Relaxed surfaces of SbOCl2 (Fddd)

Miller indices refer to the conventional cell with roughly a = 7.5 Å, b = 23.4 Å, c = 7.9 Å. A slab's termination, or an adsorbate's site, needn't be the most stable one. Unless it was free, the lattice is the bulk crystal's, which may come from another functional.

A (130) slab (40 Cl, 20 O and 20 Sb atoms), relaxed in r2SCAN+rVV10 with the first 16 atoms held:
80
Lattice="7.8826 0 0 0 16.5421 0 0 0 25.8018" pbc="T T F"
Cl 5.886 2.741 12.654
Cl 0.026 11.012 12.654
Cl 1.997 2.507 12.887
Cl 3.915 5.758 12.914
Sb 0 8.268 12.901
O 2.05 8.268 12.901
Sb 3.941 8.268 12.901
O 5.833 8.268 12.901
Cl 3.915 10.778 12.887
Cl 1.997 14.029 12.914
O 0.079 16.539 12.901
Sb 1.971 16.539 12.901
O 3.862 16.539 12.901
Sb 5.912 16.539 12.901
Cl 0.026 5.525 13.148
Cl 5.886 13.796 13.148
O 3.74 5.296 6.93
O 0.2 5.365 6.912
O 2.172 13.567 6.93
O 5.712 13.636 6.912
Sb 5.892 5.488 7.031
Sb 0.02 13.759 7.031
Cl 5.853 7.836 7.148
Cl 0.059 16.107 7.148
Cl 2.039 7.968 7.171
Cl 3.873 16.239 7.171
Sb 1.971 5.664 7.471
Sb 3.941 13.935 7.471
Cl 5.95 2.45 7.641
Cl 1.936 2.889 7.581
Cl 7.844 10.721 7.641
Cl 3.976 11.16 7.581
Cl 5.907 5.351 9.522
Cl 0.005 13.622 9.522
Cl 1.955 5.672 9.844
Cl 3.957 13.943 9.844
Sb 5.917 2.649 10.029
Sb 7.878 10.92 10.029
Sb 1.966 2.749 10.113
Sb 3.946 11.021 10.113
Cl 5.96 0.186 10.171
O 4.036 2.836 10.163
O 7.791 2.874 10.21
Cl 7.835 8.457 10.171
O 1.876 11.107 10.163
O 6.003 11.145 10.21
Cl 1.93 0.134 10.329
Cl 3.982 8.405 10.329
Cl 3.982 8.131 15.473
Cl 1.93 16.402 15.473
O 1.876 5.429 15.639
O 6.003 5.391 15.592
Cl 7.835 8.08 15.631
O 4.036 13.7 15.639
O 7.791 13.662 15.592
Cl 5.96 16.351 15.631
Sb 3.946 5.516 15.689
Sb 1.966 13.787 15.689
Sb 7.878 5.616 15.773
Sb 5.917 13.887 15.773
Cl 3.957 2.593 15.958
Cl 1.955 10.864 15.958
Cl 0.005 2.914 16.279
Cl 5.907 11.186 16.279
Cl 3.976 5.377 18.221
Cl 7.844 5.816 18.161
Cl 1.936 13.648 18.221
Cl 5.95 14.087 18.161
Sb 3.941 2.601 18.33
Sb 1.971 10.872 18.33
Cl 3.873 0.298 18.631
Cl 2.039 8.569 18.631
Cl 0.059 0.429 18.653
Cl 5.853 8.7 18.653
Sb 0.02 2.777 18.771
Sb 5.892 11.048 18.771
O 5.712 2.9 18.89
O 2.172 2.97 18.872
O 0.2 11.171 18.89
O 3.74 11.241 18.872
